Computed properties of CuY3S3TeSe (P-6)

This crystal was modelled from LiY3S3Se2 (P-62m; itself a randomly generated crystal) by replacing 50% of the Se by Te in an ordered pattern, then replacing Li by Na, then replacing Na by Cu.

PBEsol: plane-wave DFT (VASP), gave the structure
PET-OMAD-S: machine-learned potential, relaxed for itself
r2SCAN: meta-GGA DFT (GPAW), at the PBEsol geometry

Computing times, on virtual CPUs of a shared server
Method | k-points | One run
PBEsol (VASP) | 3×3×6 | not given
r2SCAN (GPAW) | 3×3×6 | 8.4 min on 2 CPUs
PET-OMAD-S | n/a | under 1 s on 1 CPU
One run is the wall time to compute the 9-atom cell from scratch, at fixed geometry with those k-points, plus any analysis of its bands, orbitals and charges, which differs between methods.

A machine-learned potential finds that this structure, once disturbed, distorts and gains at least 242 meV per atom. Spin-orbit coupling is left out of the properties listed below, though the crystal holds Te. The formation energy's elemental references include the S8 molecule. In PBEsol, the conduction edge lies off the points of symmetry and was only roughly located, which at times puts the electron mass 10% or more off.

The crystal is hexagonal, P-6 (No. 174), with a = 9.134 Å, c = 4.290 Å. Its sites are Cu 1b (0, 0, 1/2); S 3k (0.0588, 0.2628, 1/2); Te 1e (2/3, 1/3, 0); Se 1c (1/3, 2/3, 0); Y 3j (0.0190, 0.3895, 0). Y has 2 S at 2.55, 1 Se at 2.72 and 1 Te at 3.00 Å; Cu has 3 S at 2.18 Å.

Property | PBEsol | PET-OMAD-S | r2SCAN
Band gap (eV) | 1.60 | n/a | 1.84
Formation energy (eV/atom) | −1.189 | −1.207 | n/a
Volume per atom (Å³) | 34.44 | 34.33 | n/a
Harmonic-mean electron mass (m_e) | 0.956 | n/a | n/a
Highest TO phonon at Γ (cm⁻¹) | 364 | 359 | n/a

In PBEsol the gap is indirect; the valence edge is mainly Te p; the conduction edge is mainly Y d.

At 0 K, PBEsol finds no imaginary vibration at the zone centre, though PET-OMAD-S finds a vibration that is very soft or unstable.